Relaxed structures from a DFT study of N2 adsorbed on bare Si0.5Ge0.5(100), with buckled dimers (p(2×2))

They can include metastable forms and reference structures, such as a clean host or a free molecule. Learned potentials proposed many of the starting structures, and made any amorphous part.

A slab (Ge28H16N2Si28), relaxed in r2SCAN+rVV10 with the first 32 atoms held:
74
Lattice="11.0667 0 0 0 11.0667 0 0 0 27" pbc="T T F"
H 3.598 0.842 5.015
H 9.121 0.841 5.006
H 4.704 1.916 5.021
H 10.257 1.954 5.036
H 0.807 3.582 5.037
H 6.372 3.599 5.017
H 1.93 4.685 5.029
H 7.483 4.721 5.046
H 9.133 6.326 5.044
H 3.584 6.371 5
H 4.724 7.489 5.036
H 10.237 7.505 5.044
H 0.831 9.102 5.049
H 6.342 9.119 5.042
H 1.928 10.234 5.017
H 7.467 10.225 5.018
Ge 2.767 0 5.959
Ge 8.3 0 5.959
Si 0 2.767 5.959
Ge 5.533 2.767 5.959
Ge 2.767 5.533 5.959
Si 8.3 5.533 5.959
Si 0 8.3 5.959
Si 5.533 8.3 5.959
Si 1.383 1.383 7.343
Ge 6.917 1.383 7.343
Si 4.15 4.15 7.343
Ge 9.683 4.15 7.343
Si 1.383 6.917 7.343
Si 6.917 6.917 7.343
Ge 4.15 9.683 7.343
Ge 9.683 9.683 7.343
Si 2.711 2.826 8.674
Si 0.043 5.524 8.702
Ge 5.543 5.519 8.722
Ge 2.771 8.258 8.742
Si 8.243 8.324 8.688
Si 5.54 11.053 8.713
Ge 0.008 0.031 8.766
Ge 8.351 2.719 8.787
Ge 4.087 1.382 9.972
Ge 9.636 6.904 9.973
Si 1.354 4.149 10.141
Si 6.942 4.13 10.052
Si 1.409 9.672 10.055
Si 9.737 1.386 10.241
Ge 4.188 6.907 10.229
Ge 6.896 9.691 10.179
Si 8.265 5.538 11.349
Ge 5.515 2.754 11.373
Ge 11.039 8.313 11.388
Si 2.755 11.048 11.368
Si 0.038 2.778 11.584
Ge 2.731 5.504 11.624
Si 5.544 8.313 11.646
Ge 8.341 0.006 11.654
Si 7.07 6.916 12.841
Si 1.507 1.369 12.855
Ge 9.595 4.208 12.876
Si 4.056 9.737 12.859
Ge 6.973 1.555 13.02
Ge 4.115 3.974 12.963
Ge 1.442 7.083 13.017
Si 9.663 9.541 12.979
Si 4.853 0.715 13.63
Si 0.668 10.395 13.617
Si 10.379 6.312 13.655
Si 6.152 4.96 13.824
Ge 3.152 2.235 14.518
Ge 8.679 7.855 14.479
Ge 2.391 8.881 14.49
Ge 7.914 3.312 14.579
N 5.594 5.619 15.488
N 5.253 5.998 16.473

A slab (Ge28H16N2Si28), relaxed in r2SCAN+rVV10 with the first 32 atoms held:
74
Lattice="11.0667 0 0 0 11.0667 0 0 0 27" pbc="T T F"
H 3.598 0.842 5.015
H 9.121 0.841 5.006
H 4.704 1.916 5.021
H 10.257 1.954 5.036
H 0.807 3.582 5.037
H 6.372 3.599 5.017
H 1.93 4.685 5.029
H 7.483 4.721 5.046
H 9.133 6.326 5.044
H 3.584 6.371 5
H 4.724 7.489 5.036
H 10.237 7.505 5.044
H 0.831 9.102 5.049
H 6.342 9.119 5.042
H 1.928 10.234 5.017
H 7.467 10.225 5.018
Ge 2.767 0 5.959
Ge 8.3 0 5.959
Si 0 2.767 5.959
Ge 5.533 2.767 5.959
Ge 2.767 5.533 5.959
Si 8.3 5.533 5.959
Si 0 8.3 5.959
Si 5.533 8.3 5.959
Si 1.383 1.383 7.343
Ge 6.917 1.383 7.343
Si 4.15 4.15 7.343
Ge 9.683 4.15 7.343
Si 1.383 6.917 7.343
Si 6.917 6.917 7.343
Ge 4.15 9.683 7.343
Ge 9.683 9.683 7.343
Si 2.712 2.823 8.673
Si 0.044 5.523 8.701
Ge 5.543 5.519 8.723
Ge 2.771 8.256 8.742
Si 8.241 8.322 8.685
Si 5.54 11.061 8.72
Ge 0.007 0.039 8.759
Ge 8.348 2.717 8.789
Ge 4.106 1.414 9.989
Ge 9.656 6.927 9.971
Si 1.428 9.702 10.04
Si 1.349 4.136 10.136
Si 6.962 4.152 10.054
Si 9.727 1.372 10.243
Ge 4.181 6.895 10.232
Ge 6.885 9.676 10.176
Si 8.294 5.549 11.348
Ge 5.556 2.782 11.405
Ge 0.011 8.339 11.363
Si 2.781 11.06 11.367
Si 0.041 2.754 11.581
Ge 2.727 5.476 11.623
Si 5.544 8.291 11.648
Ge 8.347 11.028 11.653
Si 1.487 1.324 12.849
Ge 9.555 4.155 12.849
Si 7.036 6.867 12.863
Ge 1.399 7.083 12.937
Si 4.033 9.692 12.865
Ge 6.957 1.486 13.02
Ge 4.07 3.978 13.046
Si 9.653 9.481 12.979
Si 6.196 4.82 13.639
Si 0.651 10.343 13.598
Si 4.831 0.66 13.657
Si 10.419 6.183 13.835
Ge 3.117 2.181 14.527
Ge 7.88 3.272 14.533
Ge 8.655 7.816 14.52
Ge 2.359 8.824 14.484
N 10.999 5.534 15.502
N 0.299 5.146 16.474

A slab (Ge28H16N2Si28), relaxed in r2SCAN+rVV10 with the first 32 atoms held:
74
Lattice="11.0667 0 0 0 11.0667 0 0 0 27" pbc="T T F"
H 3.598 0.842 5.015
H 9.121 0.841 5.006
H 4.704 1.916 5.021
H 10.257 1.954 5.036
H 0.807 3.582 5.037
H 6.372 3.599 5.017
H 1.93 4.685 5.029
H 7.483 4.721 5.046
H 9.133 6.326 5.044
H 3.584 6.371 5
H 4.724 7.489 5.036
H 10.237 7.505 5.044
H 0.831 9.102 5.049
H 6.342 9.119 5.042
H 1.928 10.234 5.017
H 7.467 10.225 5.018
Ge 2.767 0 5.959
Ge 8.3 0 5.959
Si 0 2.767 5.959
Ge 5.533 2.767 5.959
Ge 2.767 5.533 5.959
Si 8.3 5.533 5.959
Si 0 8.3 5.959
Si 5.533 8.3 5.959
Si 1.383 1.383 7.343
Ge 6.917 1.383 7.343
Si 4.15 4.15 7.343
Ge 9.683 4.15 7.343
Si 1.383 6.917 7.343
Si 6.917 6.917 7.343
Ge 4.15 9.683 7.343
Ge 9.683 9.683 7.343
Si 2.71 2.829 8.672
Si 0.041 5.523 8.7
Ge 5.545 5.516 8.725
Ge 2.773 8.253 8.739
Si 8.242 8.327 8.686
Si 5.538 11.063 8.718
Ge 0.008 0.03 8.765
Ge 8.349 2.716 8.788
Ge 4.09 1.403 9.982
Ge 9.637 6.909 9.969
Si 1.416 9.673 10.046
Si 1.352 4.147 10.137
Si 6.951 4.134 10.06
Si 9.734 1.381 10.239
Ge 4.187 6.902 10.229
Ge 6.89 9.688 10.176
Ge 5.535 2.767 11.41
Si 8.273 5.541 11.356
Ge 11.049 8.309 11.379
Si 2.76 11.051 11.356
Si 0.042 2.769 11.577
Ge 2.731 5.495 11.623
Si 5.541 8.311 11.642
Ge 8.347 11.054 11.652
Si 1.487 1.335 12.838
Si 4.061 9.746 12.848
Ge 9.62 4.21 12.869
Si 7.024 6.891 12.858
Ge 6.994 1.527 13.038
Ge 4.069 3.993 13.044
Ge 1.458 7.09 13.014
Si 9.654 9.507 12.967
Si 4.863 0.712 13.643
Si 6.19 4.85 13.645
Si 0.648 10.369 13.614
Si 10.397 6.315 13.655
Ge 3.115 2.192 14.526
Ge 7.905 3.333 14.538
Ge 8.669 7.833 14.484
Ge 2.404 8.886 14.502
N 10.421 0.325 16.182
N 9.46 0.314 16.703

A slab (Ge28H16N2Si28), relaxed in r2SCAN+rVV10 with the first 32 atoms held:
74
Lattice="11.0667 0 0 0 11.0667 0 0 0 27" pbc="T T F"
H 3.598 0.842 5.015
H 9.121 0.841 5.006
H 4.704 1.916 5.021
H 10.257 1.954 5.036
H 0.807 3.582 5.037
H 6.372 3.599 5.017
H 1.93 4.685 5.029
H 7.483 4.721 5.046
H 9.133 6.326 5.044
H 3.584 6.371 5
H 4.724 7.489 5.036
H 10.237 7.505 5.044
H 0.831 9.102 5.049
H 6.342 9.119 5.042
H 1.928 10.234 5.017
H 7.467 10.225 5.018
Ge 2.767 0 5.959
Ge 8.3 0 5.959
Si 0 2.767 5.959
Ge 5.533 2.767 5.959
Ge 2.767 5.533 5.959
Si 8.3 5.533 5.959
Si 0 8.3 5.959
Si 5.533 8.3 5.959
Si 1.383 1.383 7.343
Ge 6.917 1.383 7.343
Si 4.15 4.15 7.343
Ge 9.683 4.15 7.343
Si 1.383 6.917 7.343
Si 6.917 6.917 7.343
Ge 4.15 9.683 7.343
Ge 9.683 9.683 7.343
Si 2.71 2.829 8.672
Si 0.041 5.524 8.701
Ge 5.546 5.516 8.725
Ge 2.773 8.253 8.739
Si 8.242 8.326 8.686
Si 5.539 11.062 8.718
Ge 0.008 0.03 8.765
Ge 8.349 2.716 8.787
Ge 4.09 1.402 9.98
Ge 9.637 6.909 9.971
Si 1.414 9.671 10.047
Si 1.353 4.148 10.137
Si 6.951 4.133 10.059
Si 9.735 1.381 10.239
Ge 4.187 6.903 10.228
Ge 6.891 9.688 10.175
Ge 5.534 2.766 11.406
Si 8.274 5.539 11.357
Ge 11.047 8.311 11.384
Si 2.761 11.048 11.354
Si 0.043 2.768 11.577
Ge 2.73 5.497 11.623
Si 5.543 8.31 11.642
Ge 8.349 11.053 11.652
Si 1.491 1.334 12.834
Si 4.062 9.745 12.847
Ge 9.621 4.209 12.871
Si 7.027 6.892 12.86
Ge 6.995 1.528 13.034
Ge 4.072 3.996 13.039
Ge 1.458 7.091 13.015
Si 9.653 9.511 12.975
Si 4.865 0.711 13.638
Si 6.192 4.852 13.644
Si 0.649 10.37 13.616
Si 10.398 6.314 13.658
Ge 3.12 2.195 14.519
Ge 7.904 3.331 14.538
Ge 8.67 7.831 14.489
Ge 2.405 8.887 14.502
N 10.851 0.753 16.189
N 10.815 1.722 16.694
